Relaxed surfaces of Co21Al17Te2Au (I4mm)

Miller indices refer to the conventional cell with roughly a = 4.0 Å, c = 63.8 Å. A slab's termination, or an adsorbate's site, needn't be the most stable one. Unless it was free, the lattice is the bulk crystal's, which may come from another functional.

A (001) slab (17 Al, 1 Au, 21 Co and 2 Te atoms, net moment 8.3 μB), relaxed in r2SCAN with the first 35 atoms held:
41
Lattice="4.0058 0 0 0 4.0051 0 0 0 43.218" pbc="T T F"
Te 0 0 5.868
Co 2.003 0 7.429
Co 0 2.003 7.429
Al 2.003 2.003 8.812
Al 0 0 8.887
Co 2.003 0 10.278
Co 0 2.003 10.285
Al 0 0 11.7
Al 2.003 2.003 11.692
Co 2.003 0 13.104
Co 0 2.003 13.105
Al 0 0 14.513
Al 2.003 2.003 14.511
Co 2.003 0 15.932
Co 0 2.003 15.928
Al 0 0 17.37
Al 2.003 2.003 17.357
Co 2.003 0 18.818
Co 0 2.003 18.813
Co 0 0 20.21
Al 2.003 2.003 20.21
Co 2.003 0 21.603
Co 0 2.003 21.602
Al 0 0 23.049
Al 2.003 2.003 23.061
Co 2.003 0 24.489
Co 0 2.003 24.489
Al 0 0 25.905
Al 2.003 2.003 25.907
Co 2.003 0 27.313
Co 0 2.003 27.313
Al 0 0 28.715
Al 2.003 2.003 28.72
Co 2.003 0 30.128
Co 0 2.003 30.127
Al 0 0 31.542
Al 2.003 2.003 31.553
Co 2.003 0 32.94
Co 0 2.003 32.945
Au 2.003 2.003 34.64
Te 0 0 34.842

A (001) slab with F added as an adsorbate (34 Al, 2 Au, 42 Co, 1 F and 4 Te atoms, net moment 16.6 μB), relaxed in r2SCAN with the first 72 atoms held:
83
Lattice="4.0058 4.0051 0 -4.0058 4.0051 0 0 0 43.218" pbc="T T F"
Te 0 0 5.874
Te 0 4.005 5.874
Au -2.003 2.003 6.066
Au 2.003 2.003 6.066
Co 0 2.003 7.765
Co -2.003 4.005 7.773
Co 2.003 4.005 7.773
Co 0 6.008 7.765
Al -2.003 2.003 9.136
Al 2.003 2.003 9.136
Al 0 0 9.181
Al 0 4.005 9.181
Co 0 2.003 10.591
Co -2.003 4.005 10.59
Co 2.003 4.005 10.59
Co 0 6.008 10.591
Al 0 0 12.003
Al -2.003 2.003 11.998
Al 2.003 2.003 11.998
Al 0 4.005 12.003
Co 0 2.003 13.405
Co -2.003 4.005 13.405
Co 2.003 4.005 13.405
Co 0 6.008 13.405
Al 0 0 14.813
Al -2.003 2.003 14.811
Al 2.003 2.003 14.811
Al 0 4.005 14.813
Co 0 2.003 16.229
Co -2.003 4.005 16.229
Co 2.003 4.005 16.229
Co 0 6.008 16.229
Al 0 0 17.669
Al -2.003 2.003 17.657
Al 2.003 2.003 17.657
Al 0 4.005 17.669
Co 0 2.003 19.116
Co -2.003 4.005 19.115
Co 2.003 4.005 19.115
Co 0 6.008 19.116
Co 0 0 20.508
Al -2.003 2.003 20.508
Al 2.003 2.003 20.508
Co 0 4.005 20.508
Co 0 2.003 21.905
Co -2.003 4.005 21.9
Co 2.003 4.005 21.9
Co 0 6.008 21.905
Al 0 0 23.348
Al 0 4.005 23.348
Al -2.003 2.003 23.361
Al 2.003 2.003 23.361
Co 0 2.003 24.79
Co -2.003 4.005 24.786
Co 2.003 4.005 24.786
Co 0 6.008 24.79
Al 0 0 26.205
Al -2.003 2.003 26.207
Al 2.003 2.003 26.207
Al 0 4.005 26.205
Co 0 2.003 27.614
Co -2.003 4.005 27.614
Co 2.003 4.005 27.614
Co 0 6.008 27.614
Al 0 0 29.018
Al -2.003 2.003 29.026
Al 2.003 2.003 29.026
Al 0 4.005 29.018
Co 0 2.003 30.433
Co -2.003 4.005 30.44
Co 2.003 4.005 30.44
Co 0 6.008 30.433
Al 0 0 31.829
Al 0 4.005 31.846
Al -2.003 2.003 31.906
Al 2.003 2.002 31.906
Co 0 2.009 33.321
Co -1.996 4.005 33.32
Co 1.996 4.005 33.318
Co 0 6.001 33.321
Te 4.003 4.005 34.797
Te 0.001 4.005 34.884
F 3.968 4.005 36.775
